Relaxed point defects in ScSbSi2Se6 (R3)

Each is one defect in a periodic cell, named by the atoms that it adds and removes. Nearby atoms may have rearranged, and its site needn't be the most stable one. Unless it was free, the lattice is the bulk crystal's, which may come from another functional.

One Se vacancy (Sb5Sc5Se29Si10, charge -3, atomic moments summing to 0.6 μB), loosely relaxed in r2SCAN+rVV10:
49
Lattice="0 -7.6391 -6.7085 9.9235 -5.7293 0 -3.3078 -9.5488 6.7085" pbc="T T T"
Si 0.107 -7.686 -5.864
Se 8.902 -11.479 -5.126
Se 5.358 -9.506 -5.034
Se 8.872 -15.186 -4.92
Se 5.542 -13.506 -4.913
Se 2.211 -7.652 -4.882
Se 2.426 -11.396 -4.756
Se 7.697 -17.228 -1.782
Se 1.177 -13.228 -1.759
Se 7.642 -9.493 -1.752
Se 4.279 -15.23 -1.732
Se 7.79 -13.271 -1.699
Se 4.424 -11.558 -1.68
Se 0.972 -9.444 -1.668
Se 4.506 -7.558 -1.686
Se 1.09 -5.876 -1.72
Si 3.226 -17.205 -1.171
Si -0.034 -11.416 -1.109
Si 6.65 -11.395 -1.051
Si 3.25 -5.723 -1.095
Sc 6.581 -19.129 -0.085
Sb 6.64 -3.981 -0.11
Sb -0.114 -15.29 -0.001
Sc 3.257 -13.4 0.029
Sb 3.329 -9.52 0.046
Sc 6.732 -7.646 -0.021
Sc 3.097 -1.86 -0.025
Sb 6.567 -15.264 0.071
Sc -0.045 -7.542 0.109
Sb 0.408 -3.497 0.16
Si 3.239 -17.216 1.098
Si -0.067 -11.467 1.153
Si 6.627 -11.48 1.213
Si 3.342 -5.723 1.18
Se 5.454 -17.339 1.703
Se 2.318 -15.251 1.802
Se -1.283 -13.286 1.803
Se 5.339 -13.309 1.802
Se 2.132 -11.59 1.771
Se -1.035 -9.504 1.828
Se 5.623 -9.495 1.81
Se 2.129 -7.552 1.847
Se -1.202 -5.972 1.937
Se 0.831 -13.296 4.932
Se 4.445 -11.408 4.897
Se 0.994 -9.644 4.911
Se -2.253 -7.572 5.035
Se 4.619 -15.483 5.07
Si -2.771 -9.953 5.302

One interstitial Sc atom (Sb5Sc6Se30Si10, charge +3), relaxed in r2SCAN+rVV10:
51
Lattice="0 -7.6391 -6.7085 9.9235 -5.7293 0 -3.3078 -9.5488 6.7085" pbc="T T T"
Si -0.046 -7.675 -5.572
Se 5.543 -13.508 -4.975
Se 2.335 -11.405 -4.994
Se 5.414 -9.461 -4.958
Se 2.208 -7.793 -5.017
Se 8.742 -15.277 -4.929
Se 8.915 -11.436 -4.938
Sc 3.32 -9.534 -3.267
Se 1.076 -5.864 -1.854
Se 7.716 -17.309 -1.815
Se 1.199 -13.338 -1.791
Se 7.795 -13.307 -1.819
Se 4.42 -11.565 -1.797
Se 1.02 -9.53 -1.759
Se 7.643 -9.477 -1.808
Se 4.315 -15.244 -1.746
Se 4.481 -7.581 -1.733
Si -0.026 -11.508 -1.161
Si 6.654 -11.448 -1.175
Si 3.241 -5.702 -1.167
Si 3.292 -17.199 -1.123
Sb 0.036 -15.195 -0.083
Sb -0.077 -3.813 -0.124
Sc 6.622 -19.103 -0.016
Sb 6.613 -15.291 -0.004
Sc 3.319 -13.416 0.021
Sc 6.649 -7.667 0.04
Sc -0.043 -7.604 -0.036
Sb 3.302 -9.547 0.403
Si 3.312 -17.105 1.147
Si 6.599 -11.477 1.097
Si -0.012 -11.422 1.109
Si 3.369 -5.761 1.112
Se -1.168 -13.291 1.738
Se -0.982 -9.457 1.743
Se -1.116 -5.804 1.692
Se 5.504 -17.288 1.763
Se 2.285 -15.18 1.802
Se 5.423 -13.311 1.762
Se 2.181 -11.597 1.81
Se 2.094 -7.538 1.844
Se 5.646 -9.513 1.856
Se 4.421 -15.387 4.94
Se 1.027 -13.371 4.882
Se -2.141 -11.375 4.863
Se 4.508 -11.385 4.934
Se 1.115 -9.639 4.871
Se -2.293 -7.575 4.92
Si 6.655 -15.256 5.573
Sc 0.023 -11.468 6.523
Sb 3.398 -13.441 6.611

One interstitial Sc atom (Sb5Sc6Se30Si10, charge +2, atomic moments summing to 0.7 μB), relaxed in r2SCAN+rVV10:
51
Lattice="0 -7.6391 -6.7085 9.9235 -5.7293 0 -3.3078 -9.5488 6.7085" pbc="T T T"
Si -0.042 -7.676 -5.584
Se 5.551 -13.496 -4.98
Se 2.335 -11.395 -4.984
Se 8.911 -11.436 -4.951
Se 5.437 -9.477 -4.994
Se 2.208 -7.762 -5.027
Se 8.742 -15.272 -4.941
Sc 3.331 -9.549 -3.256
Se 7.716 -17.314 -1.812
Se 4.32 -15.234 -1.76
Se 1.206 -13.318 -1.787
Se 7.807 -13.31 -1.802
Se 4.427 -11.592 -1.774
Se 1.004 -9.523 -1.763
Se 7.634 -9.48 -1.803
Se 1.079 -5.858 -1.842
Se 4.483 -7.582 -1.741
Si -0.026 -11.499 -1.154
Si 6.658 -11.452 -1.164
Si 3.255 -5.701 -1.17
Si 3.294 -17.182 -1.132
Sb 0.032 -15.196 -0.057
Sb -0.058 -3.822 -0.108
Sc 6.615 -19.104 -0.016
Sb 6.614 -15.291 -0.008
Sc 3.324 -13.402 0.013
Sc 6.63 -7.67 0.023
Sc -0.011 -7.612 -0.022
Sb 3.266 -9.568 0.369
Si 3.314 -17.114 1.137
Si 6.614 -11.47 1.107
Si -0.022 -11.428 1.117
Si 3.371 -5.744 1.111
Se -1.105 -5.806 1.713
Se 5.505 -17.287 1.759
Se 2.291 -15.188 1.802
Se -1.187 -13.293 1.754
Se 5.437 -13.311 1.761
Se 2.17 -11.606 1.817
Se -0.995 -9.465 1.752
Se 5.641 -9.511 1.843
Se 2.112 -7.528 1.845
Se 4.413 -15.392 4.913
Se 1.028 -13.353 4.881
Se -2.139 -11.385 4.865
Se 4.499 -11.376 4.928
Se 1.111 -9.63 4.879
Se -2.302 -7.587 4.931
Si 6.636 -15.272 5.563
Sc 0.012 -11.47 6.543
Sb 3.377 -13.448 6.597

One interstitial Sb atom (Sb6Sc5Se30Si10, charge +1), loosely relaxed in r2SCAN+rVV10:
51
Lattice="0 -7.6391 -6.7085 9.9235 -5.7293 0 -3.3078 -9.5488 6.7085" pbc="T T T"
Sb 6.591 -11.406 -6.665
Si -0.013 -7.497 -5.513
Se 5.483 -13.495 -4.918
Se 8.89 -11.268 -4.893
Se 5.395 -9.432 -4.93
Se 2.186 -7.77 -4.948
Se 2.622 -11.362 -4.842
Se 8.495 -14.764 -4.617
Se 1.226 -6.296 -1.921
Se 7.723 -17.254 -1.743
Se 4.351 -15.222 -1.74
Se 1.199 -13.363 -1.74
Se 7.829 -13.294 -1.661
Se 4.471 -11.552 -1.687
Se 1.081 -9.603 -1.689
Se 7.59 -9.496 -1.742
Se 4.605 -7.626 -1.699
Si 3.306 -17.156 -1.112
Si 0.003 -11.526 -1.1
Si 3.339 -5.817 -1.137
Si 6.654 -11.483 -0.993
Sb 0.21 -3.856 -0.846
Sb -0.017 -15.285 0.039
Sc 3.309 -13.399 0.019
Sc 0.049 -7.752 0.041
Sc 6.587 -19.011 0.056
Sb 6.597 -15.259 0.098
Sb 3.349 -9.589 0.086
Sc 6.653 -7.62 0.098
Si 3.286 -17.136 1.15
Si 3.311 -5.798 1.135
Si 0.005 -11.524 1.162
Si 6.578 -11.516 1.27
Se 5.467 -17.235 1.832
Se 2.263 -15.203 1.812
Se -1.207 -13.342 1.835
Se 5.34 -13.349 1.848
Se 2.21 -11.595 1.776
Se -0.969 -9.561 1.804
Se 5.685 -9.505 1.892
Se 2.102 -7.582 1.861
Se -1.253 -6.308 2.015
Sb -0.117 -3.807 2.104
Se -2.054 -11.043 4.8
Se 1.115 -9.635 4.919
Se 4.365 -15.368 4.991
Se 0.935 -13.351 4.951
Se 4.474 -11.378 4.984
Se -2.369 -7.478 5.052
Si 6.539 -15.146 5.637
Sc 0.01 -11.42 6.652

One interstitial Sb atom (Sb6Sc5Se30Si10, charge +3), relaxed in r2SCAN+rVV10:
51
Lattice="0 -7.6391 -6.7085 9.9235 -5.7293 0 -3.3078 -9.5488 6.7085" pbc="T T T"
Si -0.055 -7.665 -5.59
Se 2.212 -7.732 -5.079
Se 2.277 -11.404 -5.032
Se 5.453 -9.514 -5.031
Se 8.776 -15.272 -4.906
Se 5.553 -13.451 -4.931
Se 8.891 -11.437 -4.948
Sb 3.336 -9.549 -3.238
Se 7.71 -17.311 -1.773
Se 1.223 -13.281 -1.76
Se 7.6 -9.48 -1.758
Se 1.078 -5.906 -1.82
Se 4.328 -15.225 -1.707
Se 7.828 -13.304 -1.74
Se 4.446 -11.645 -1.678
Se 0.95 -9.5 -1.639
Se 4.544 -7.521 -1.608
Si 3.298 -17.188 -1.132
Si -0.044 -11.5 -1.087
Si 6.673 -11.465 -1.086
Si 3.233 -5.676 -1.132
Sb 0.03 -15.172 -0.101
Sb -0.08 -3.816 -0.12
Sc 6.617 -19.1 -0.001
Sb 6.619 -15.293 0.045
Sc 3.309 -13.435 0.104
Sc -0.037 -7.599 0.077
Sc 6.655 -7.646 0.102
Sb 3.296 -9.548 0.462
Si 3.317 -17.117 1.139
Si 3.383 -5.749 1.143
Si 6.61 -11.474 1.183
Si -0.036 -11.44 1.18
Se 5.499 -17.299 1.781
Se 2.256 -15.23 1.834
Se -1.185 -13.328 1.78
Se 5.436 -13.323 1.823
Se -0.992 -9.471 1.831
Se -1.104 -5.768 1.774
Se 2.166 -11.605 1.866
Se 5.649 -9.5 1.911
Se 2.121 -7.52 1.91
Se -2.156 -11.397 4.848
Se 4.417 -15.413 4.925
Se 1.008 -13.364 4.859
Se 4.514 -11.377 4.927
Se 1.121 -9.618 4.852
Se -2.312 -7.579 4.924
Si 6.645 -15.272 5.555
Sc 0.016 -11.454 6.482
Sb 3.397 -13.45 6.568

One interstitial Sb atom (Sb6Sc5Se30Si10, charge +5), loosely relaxed in r2SCAN+rVV10:
51
Lattice="0 -7.6391 -6.7085 9.9235 -5.7293 0 -3.3078 -9.5488 6.7085" pbc="T T T"
Si -0.114 -7.488 -5.551
Se 5.611 -13.594 -4.992
Se 5.376 -9.462 -4.999
Se 8.666 -15.147 -4.86
Se 8.848 -11.31 -4.887
Se 2.05 -8.016 -4.807
Se 2.826 -11.702 -4.075
Se 7.366 -9.654 -2.063
Se 7.773 -13.412 -1.856
Se 1.122 -6.129 -1.888
Se 7.648 -17.31 -1.8
Se 4.348 -15.213 -1.762
Se 1.029 -13.442 -1.678
Se 4.242 -11.592 -1.728
Se 1.011 -9.648 -1.672
Se 4.338 -7.547 -1.692
Si 6.474 -11.659 -1.307
Si 3.291 -17.154 -1.21
Si -0.124 -11.533 -1.042
Si 3.264 -5.653 -0.984
Sb -0.414 -4.434 -0.674
Sc 6.522 -7.663 -0.11
Sc 6.562 -19.083 -0.04
Sb 6.54 -15.356 0.024
Sb -0.06 -15.178 0.041
Sc -0.099 -7.876 0.016
Sc 3.232 -13.491 0.079
Sb 3.217 -9.582 0.221
Si 6.418 -11.521 1.02
Si 3.247 -17.147 1.069
Sb 1.051 -2.772 1.137
Si -0.062 -11.498 1.221
Si 3.372 -5.876 1.312
Se -1.211 -5.837 1.481
Se 5.452 -17.273 1.726
Se 2.224 -15.238 1.833
Se -1.235 -13.387 1.818
Se 5.377 -13.361 1.799
Se 2.154 -11.618 1.803
Se 5.626 -9.52 1.755
Se 2.059 -7.696 1.823
Se -1.075 -9.566 1.894
Se 1.162 -9.477 4.637
Se 4.377 -15.429 4.893
Se 4.445 -11.408 4.912
Se -2.343 -7.541 4.921
Se 0.933 -13.281 4.987
Se -2.109 -11.321 5.063
Si 6.547 -15.189 5.567
Sc 0.261 -11.086 6.4
Sb 3.288 -13.329 6.645

One interstitial Sb atom (Sb6Sc5Se30Si10, charge -1), loosely relaxed in r2SCAN+rVV10:
51
Lattice="0 -7.6391 -6.7085 9.9235 -5.7293 0 -3.3078 -9.5488 6.7085" pbc="T T T"
Sb 6.642 -11.462 -6.692
Si -0.063 -7.689 -5.518
Se 5.484 -13.542 -5.025
Se 2.375 -11.457 -4.999
Se 5.429 -9.494 -4.953
Se 2.141 -8.083 -4.989
Se 8.606 -15.229 -4.89
Se 8.817 -11.477 -4.864
Se 4.424 -11.621 -1.865
Se 4.494 -7.592 -1.89
Se 4.375 -15.351 -1.808
Se 1.177 -13.272 -1.796
Se 7.761 -13.336 -1.818
Se 1.001 -9.497 -1.848
Se 7.635 -9.524 -1.772
Se 7.734 -17.395 -1.682
Se 1.02 -5.715 -1.719
Si 3.304 -5.732 -1.281
Si 3.403 -17.375 -1.232
Si 6.609 -11.479 -1.183
Si -0.008 -11.417 -1.114
Sb 0.13 -15.328 -0.293
Sc 3.364 -13.454 -0.091
Sb 3.342 -9.56 -0.115
Sc 6.593 -7.657 -0.084
Sc -0.005 -7.571 -0.126
Sb 6.614 -15.335 0.015
Sb -0.026 -3.788 0.17
Sc 6.912 -19.241 0.316
Si 3.324 -17.233 1.03
Si 3.322 -5.773 0.989
Si 6.597 -11.47 1.081
Si 0.163 -11.165 1.133
Se 2.343 -11.575 1.641
Se 2.425 -15.247 1.666
Se 5.422 -13.317 1.742
Se 5.593 -9.505 1.701
Se -0.882 -9.203 1.698
Se 2.127 -7.594 1.658
Se 5.478 -17.314 1.755
Se -1.149 -5.833 1.763
Sb -1.013 -14.82 2.237
Se -1.415 -12.291 2.225
Se 1.343 -10.068 4.617
Se 1.059 -13.39 4.826
Se 4.43 -15.39 4.915
Se -2.27 -7.628 4.951
Se 4.761 -11.514 5.07
Se -2.169 -11.401 5.117
Si 6.592 -15.257 5.647
Sc 0.104 -11.521 6.569

One interstitial Sb atom (Sb6Sc5Se30Si10, charge -3), loosely relaxed in r2SCAN+rVV10:
51
Lattice="0 -7.6391 -6.7085 9.9235 -5.7293 0 -3.3078 -9.5488 6.7085" pbc="T T T"
Sb 7.373 -11.793 -6.526
Sc 3.62 -9.758 -6.323
Si 0.028 -7.745 -5.584
Se 8.715 -15.278 -4.92
Se 2.217 -7.873 -4.932
Se 2.126 -11.499 -4.786
Se 5.189 -14.03 -4.651
Se 9.29 -11.524 -4.632
Sb 5.636 -11.316 -4.426
Se 5.326 -8.694 -4.433
Se 7.595 -17.392 -1.852
Se 7.765 -13.345 -1.918
Se 1.02 -13.337 -1.769
Se 0.906 -9.527 -1.799
Se 7.705 -9.394 -1.839
Se 4.1 -15.107 -1.706
Se 4.12 -11.37 -1.7
Se 1.171 -5.819 -1.718
Si 6.522 -11.37 -1.646
Se 4.444 -7.523 -1.574
Si 3.262 -17.183 -1.165
Si -0.144 -11.465 -1.183
Si 3.338 -5.664 -0.92
Sb 6.527 -15.29 -0.196
Sc 6.29 -19.304 -0.143
Sc -0.116 -7.664 -0.128
Sc 6.738 -7.265 -0.108
Sc 3.181 -13.234 -0.034
Sb -0.028 -3.83 -0.025
Sb -0.053 -15.311 0.08
Sb 3.235 -9.487 0.153
Si 6.544 -11.422 0.666
Si 3.405 -16.961 1.098
Si -0.147 -11.449 1.078
Si 3.111 -5.846 1.324
Se 5.389 -13.204 1.533
Se 5.685 -9.46 1.479
Se -1.27 -5.872 1.538
Se 5.593 -17.33 1.584
Se 2.371 -15.009 1.75
Se -1.324 -13.288 1.709
Se -1.168 -9.478 1.662
Se 2.017 -11.527 1.806
Se 1.783 -7.614 1.851
Se 4.739 -15.66 4.447
Se 4.486 -11.083 4.546
Se -2.249 -7.7 4.961
Se -1.842 -11.495 5.136
Se 1.033 -9.758 5.12
Se 1.246 -13.412 5.201
Si 6.7 -15.432 5.521

One interstitial Sb atom (Sb6Sc5Se30Si10, charge +2, atomic moments summing to 0.5 μB), relaxed in r2SCAN+rVV10:
51
Lattice="0 -7.6391 -6.7085 9.9235 -5.7293 0 -3.3078 -9.5488 6.7085" pbc="T T T"
Si -0.043 -7.613 -5.67
Se 2.215 -7.636 -5.178
Se 2.281 -11.377 -5.045
Se 8.877 -11.414 -4.99
Se 5.424 -9.519 -5.044
Se 8.801 -15.222 -4.938
Se 5.56 -13.442 -4.939
Sb 3.292 -9.525 -3.224
Se 7.739 -17.289 -1.762
Se 1.297 -13.196 -1.813
Se 1.069 -5.914 -1.795
Se 4.354 -15.233 -1.696
Se 7.863 -13.326 -1.688
Se 7.577 -9.526 -1.725
Se 4.476 -11.726 -1.556
Se 0.962 -9.472 -1.586
Se 4.524 -7.547 -1.588
Si 3.302 -17.183 -1.14
Si -0.002 -11.495 -1.083
Si 3.228 -5.687 -1.122
Si 6.674 -11.52 -1.007
Sb -0.021 -15.205 -0.202
Sb -0.078 -3.797 -0.12
Sc 6.623 -19.087 -0.024
Sb 6.622 -15.289 0.075
Sc 3.311 -13.453 0.124
Sc 6.66 -7.654 0.092
Sc -0.013 -7.6 0.138
Sb 3.313 -9.597 0.452
Si 3.284 -17.13 1.13
Si -0.031 -11.47 1.184
Si 3.38 -5.731 1.153
Si 6.642 -11.492 1.256
Se 5.474 -17.317 1.764
Se 2.208 -15.264 1.817
Se -1.198 -13.352 1.758
Se -1.064 -5.752 1.826
Se 5.447 -13.342 1.882
Se 2.167 -11.626 1.892
Se -0.982 -9.498 1.852
Se 5.667 -9.502 1.926
Se 2.157 -7.522 1.924
Se -2.178 -11.393 4.824
Se 1.126 -9.621 4.821
Se 4.369 -15.417 4.889
Se 0.98 -13.364 4.859
Se 4.512 -11.373 4.915
Se -2.338 -7.559 4.85
Si 6.608 -15.258 5.484
Sc 0.001 -11.418 6.482
Sb 3.367 -13.435 6.554

One interstitial Sb atom (Sb6Sc5Se30Si10, charge -2, atomic moments summing to 0.6 μB), loosely relaxed in r2SCAN+rVV10:
51
Lattice="0 -7.6391 -6.7085 9.9235 -5.7293 0 -3.3078 -9.5488 6.7085" pbc="T T T"
Sc 3.586 -9.722 -6.392
Si 0.044 -7.721 -5.581
Se 8.705 -15.241 -4.926
Se 2.213 -7.84 -4.913
Se 2.177 -11.486 -4.812
Se 5.238 -14.055 -4.715
Se 9.214 -11.475 -4.729
Se 5.287 -8.731 -4.477
Sb 5.664 -11.352 -4.409
Se 7.771 -13.361 -1.904
Se 7.619 -17.377 -1.842
Se 1.036 -13.333 -1.775
Se 0.927 -9.526 -1.792
Se 7.699 -9.452 -1.824
Se 4.146 -15.11 -1.727
Se 4.141 -11.4 -1.703
Se 1.164 -5.8 -1.739
Si 6.525 -11.413 -1.591
Se 4.44 -7.532 -1.61
Si -0.123 -11.463 -1.172
Si 3.25 -17.139 -1.149
Si 3.34 -5.663 -0.966
Sb 6.548 -15.277 -0.153
Sc 6.391 -19.237 -0.118
Sc -0.096 -7.653 -0.122
Sc 6.679 -7.488 -0.096
Sb 3.941 -21.214 0.008
Sc 3.188 -13.257 -0.037
Sb -0.015 -3.83 0.004
Sb -0.056 -15.29 0.067
Sb 3.219 -9.498 0.143
Si 6.551 -11.469 0.719
Si 3.382 -16.949 1.116
Si -0.13 -11.438 1.089
Si 3.148 -5.839 1.282
Se 5.657 -9.53 1.545
Se 5.568 -17.299 1.637
Se 5.387 -13.248 1.572
Se -1.25 -5.872 1.561
Se -1.311 -13.276 1.728
Se -1.14 -9.469 1.682
Se 2.336 -15.007 1.758
Se 2.043 -11.52 1.795
Se 1.818 -7.601 1.834
Se 4.668 -15.683 4.589
Se 4.469 -11.107 4.633
Se -2.282 -7.686 4.943
Se 1.23 -13.386 5.143
Se -1.857 -11.484 5.112
Se 1.033 -9.717 5.088
Si 6.71 -15.423 5.542

One interstitial Si atom (Sb5Sc5Se30Si11, charge +2), relaxed in r2SCAN+rVV10:
51
Lattice="0 -7.6391 -6.7085 9.9235 -5.7293 0 -3.3078 -9.5488 6.7085" pbc="T T T"
Si -0.028 -7.672 -5.56
Se 2.314 -11.368 -4.952
Se 5.405 -9.491 -4.953
Se 2.223 -7.778 -5.002
Se 8.752 -15.265 -4.907
Se 5.542 -13.471 -4.933
Se 8.916 -11.435 -4.924
Si 3.358 -9.56 -3.304
Se 7.715 -17.31 -1.773
Se 1.198 -13.306 -1.755
Se 7.803 -13.307 -1.76
Se 7.63 -9.488 -1.753
Se 1.087 -5.878 -1.812
Se 4.318 -15.232 -1.718
Se 4.417 -11.566 -1.729
Se 1.015 -9.519 -1.694
Se 4.503 -7.569 -1.649
Si 3.293 -17.192 -1.113
Si -0.025 -11.483 -1.105
Si 6.641 -11.457 -1.114
Si 3.255 -5.701 -1.121
Sb -0.057 -3.822 -0.07
Sc 6.619 -19.101 0.007
Sb 6.615 -15.288 0.032
Sb 0.026 -15.203 -0.043
Sc -0.021 -7.623 0.019
Sc 3.316 -13.4 0.052
Sc 6.635 -7.653 0.065
Sb 3.293 -9.535 0.332
Si 3.298 -17.132 1.16
Si 6.607 -11.468 1.155
Si -0.019 -11.441 1.162
Si 3.359 -5.725 1.156
Se -1.108 -5.805 1.748
Se 5.491 -17.302 1.783
Se 2.282 -15.203 1.822
Se -1.183 -13.313 1.786
Se 5.429 -13.313 1.804
Se 2.178 -11.6 1.831
Se -0.985 -9.472 1.806
Se 5.646 -9.5 1.87
Se 2.105 -7.519 1.87
Se 4.412 -15.392 4.95
Se 1.019 -13.366 4.898
Se -2.149 -11.39 4.88
Se 4.509 -11.379 4.946
Se 1.114 -9.637 4.883
Se -2.308 -7.584 4.946
Si 6.64 -15.271 5.585
Sc 0.011 -11.463 6.547
Sb 3.381 -13.435 6.636

One interstitial Si atom (Sb5Sc5Se30Si11, charge +4), relaxed in r2SCAN+rVV10:
51
Lattice="0 -7.6391 -6.7085 9.9235 -5.7293 0 -3.3078 -9.5488 6.7085" pbc="T T T"
Si -0.005 -7.692 -5.498
Se 5.547 -13.497 -4.959
Se 8.75 -15.304 -4.929
Se 2.324 -11.376 -4.915
Se 8.938 -11.449 -4.892
Se 5.342 -9.473 -4.856
Se 2.264 -7.839 -4.898
Si 3.303 -9.592 -3.302
Se 4.395 -11.502 -1.892
Se 1.082 -5.856 -1.879
Se 7.714 -17.299 -1.817
Se 1.152 -13.402 -1.773
Se 7.759 -13.323 -1.827
Se 1.088 -9.567 -1.843
Se 7.698 -9.464 -1.798
Se 4.471 -7.601 -1.797
Se 4.309 -15.271 -1.719
Si -0.024 -11.519 -1.183
Si 6.65 -11.418 -1.211
Si 3.245 -5.707 -1.168
Si 3.277 -17.223 -1.087
Sc -0.037 -7.601 -0.078
Sb -0.057 -3.816 -0.098
Sc 6.608 -19.08 0.003
Sb 6.606 -15.294 0.012
Sb 0.01 -15.197 -0.042
Sc 3.303 -13.415 0.006
Sc 6.645 -7.661 0.041
Sb 3.298 -9.529 0.326
Si 6.575 -11.461 1.065
Si 0.001 -11.4 1.086
Si 3.37 -5.75 1.127
Si 3.274 -17.118 1.204
Se -1.153 -13.271 1.741
Se 5.409 -13.297 1.734
Se -0.969 -9.439 1.719
Se -1.137 -5.804 1.661
Se 5.475 -17.278 1.805
Se 2.24 -15.164 1.791
Se 2.196 -11.565 1.78
Se 5.617 -9.5 1.83
Se 2.097 -7.553 1.814
Se 1.063 -13.377 4.908
Se -2.148 -11.372 4.875
Se 1.104 -9.622 4.903
Se -2.296 -7.565 4.936
Se 4.43 -15.328 5.03
Se 4.495 -11.396 4.95
Si 6.692 -15.246 5.628
Sc 0.019 -11.48 6.536
Sb 3.4 -13.43 6.683

One interstitial Si atom (Sb5Sc5Se30Si11, charge -2), relaxed in r2SCAN+rVV10:
51
Lattice="0 -7.6391 -6.7085 9.9235 -5.7293 0 -3.3078 -9.5488 6.7085" pbc="T T T"
Sb 6.603 -11.475 -6.655
Si 0.012 -7.735 -5.527
Se 5.56 -13.584 -5.015
Se 5.385 -9.481 -4.962
Se 2.211 -7.918 -4.992
Se 8.955 -11.484 -4.867
Se 8.475 -15.016 -4.505
Se 2.803 -11.524 -4.541
Si -0.345 -11.386 -4.126
Se 1.349 -5.963 -2.236
Se 4.276 -15.233 -1.758
Se 1.182 -13.417 -1.754
Se 1.077 -9.308 -1.77
Se 7.491 -17.21 -1.665
Se 4.519 -11.548 -1.675
Se 4.644 -7.628 -1.71
Se 7.817 -13.218 -1.574
Si -0.042 -11.379 -1.627
Se 7.944 -9.574 -1.452
Si 3.337 -5.793 -1.209
Si 3.243 -17.171 -1.118
Si 6.694 -11.373 -0.9
Sc 3.078 -2.109 -0.065
Sb -0.047 -15.319 -0.043
Sc 3.268 -13.394 -0.026
Sb 3.252 -9.542 -0.034
Sc 6.696 -7.738 0.045
Sc 0.148 -7.165 -0.046
Sc 6.553 -19.081 0.083
Sb 6.628 -15.22 0.106
Sb 0.811 -4.104 0.33
Si -0.046 -11.352 0.712
Si 3.262 -17.179 1.142
Si 3.348 -5.824 1.113
Si 6.437 -11.43 1.35
Se -0.908 -9.362 1.527
Se -1.176 -13.152 1.618
Se 2.084 -11.544 1.577
Se 5.433 -17.308 1.834
Se 2.246 -15.218 1.769
Se 2.125 -7.616 1.812
Se 5.262 -13.298 1.888
Se 5.489 -9.439 1.874
Se -1.397 -5.93 2.23
Se -2.046 -11.157 4.581
Se 4.39 -15.43 5.014
Se 1.074 -13.383 4.956
Se 4.418 -11.398 4.985
Se 1.037 -9.727 4.965
Se -2.437 -7.585 5.118
Si 6.613 -15.397 5.591

One interstitial Si atom (Sb5Sc5Se30Si11, charge -4), relaxed in r2SCAN+rVV10:
51
Lattice="0 -7.6391 -6.7085 9.9235 -5.7293 0 -3.3078 -9.5488 6.7085" pbc="T T T"
Sb 6.575 -11.482 -6.603
Si 0.088 -7.767 -5.537
Se 5.448 -13.569 -4.964
Se 2.285 -7.709 -4.955
Se 8.935 -11.447 -4.941
Se 5.35 -9.472 -4.925
Se 2.587 -11.478 -4.567
Se 8.427 -14.682 -4.431
Si -0.961 -11.343 -4.127
Se 1.177 -6.008 -2.074
Se 1.209 -13.411 -1.858
Se 1.086 -9.511 -1.897
Se 4.595 -7.471 -1.759
Se 4.283 -15.271 -1.742
Se 4.534 -11.532 -1.711
Si -0.107 -11.431 -1.725
Se 7.767 -13.32 -1.568
Se 7.783 -9.53 -1.589
Se 7.376 -17.203 -1.426
Si 3.192 -5.719 -1.16
Si 3.228 -17.194 -1.103
Si 6.693 -11.396 -0.96
Sc 0.168 -7.636 -0.18
Sb -0.032 -15.266 -0.085
Sc 3.288 -13.34 -0.073
Sb 3.673 -9.35 0.009
Sc 2.962 -2.006 -0.011
Sc 6.527 -19.099 0.124
Sc 6.594 -7.757 0.066
Sb 6.601 -15.263 0.238
Sb 0.544 -3.551 0.456
Si 0.038 -11.483 0.613
Si 3.262 -5.767 1.139
Si 3.235 -17.185 1.16
Si 6.757 -11.625 1.289
Se 2.143 -11.553 1.511
Se -0.857 -9.571 1.514
Se -1.127 -13.25 1.601
Se 2.278 -15.186 1.752
Se 2.165 -7.645 1.778
Se 5.394 -17.333 1.893
Se 5.24 -13.192 1.905
Se -1.077 -6.368 1.962
Se 6.521 -9.5 2.104
Se -2.035 -11.112 4.51
Se 1.049 -9.736 4.942
Se 0.937 -13.319 5.01
Se 4.374 -11.439 5.007
Se 4.397 -15.433 5.07
Se -2.421 -7.544 5.095
Si 6.638 -15.366 5.586

One interstitial Si atom (Sb5Sc5Se30Si11, charge +3, atomic moments summing to 0.7 μB), relaxed in r2SCAN+rVV10:
51
Lattice="0 -7.6391 -6.7085 9.9235 -5.7293 0 -3.3078 -9.5488 6.7085" pbc="T T T"
Si -0.017 -7.683 -5.525
Se 2.244 -7.799 -4.951
Se 8.754 -15.285 -4.904
Se 5.552 -13.476 -4.937
Se 2.325 -11.37 -4.924
Se 8.921 -11.444 -4.907
Se 5.373 -9.485 -4.902
Si 3.349 -9.573 -3.312
Se 7.712 -17.3 -1.777
Se 7.784 -13.319 -1.77
Se 4.413 -11.529 -1.788
Se 7.669 -9.484 -1.756
Se 1.08 -5.877 -1.826
Se 4.322 -15.249 -1.7
Se 1.176 -13.342 -1.749
Se 1.048 -9.538 -1.739
Se 4.488 -7.587 -1.704
Si 3.288 -17.205 -1.094
Si -0.027 -11.491 -1.121
Si 6.648 -11.444 -1.137
Si 3.247 -5.706 -1.133
Sb -0.056 -3.825 -0.066
Sc 6.609 -19.091 0.01
Sb 6.615 -15.29 0.044
Sb 0.022 -15.195 -0.039
Sc 3.315 -13.4 0.04
Sc -0.029 -7.621 -0.001
Sc 6.643 -7.657 0.067
Sb 3.292 -9.535 0.341
Si 6.592 -11.465 1.136
Si -0.01 -11.424 1.146
Si 3.284 -17.125 1.188
Si 3.37 -5.734 1.152
Se -1.12 -5.801 1.728
Se 5.477 -17.297 1.804
Se 2.259 -15.183 1.812
Se -1.171 -13.301 1.77
Se 5.416 -13.306 1.791
Se 2.188 -11.587 1.822
Se -0.98 -9.462 1.792
Se 5.636 -9.495 1.864
Se 2.109 -7.532 1.857
Se 1.035 -13.374 4.906
Se -2.155 -11.383 4.884
Se 4.503 -11.385 4.949
Se 1.112 -9.627 4.898
Se -2.3 -7.573 4.946
Se 4.421 -15.36 4.994
Si 6.665 -15.257 5.611
Sc 0.008 -11.471 6.541
Sb 3.393 -13.437 6.656
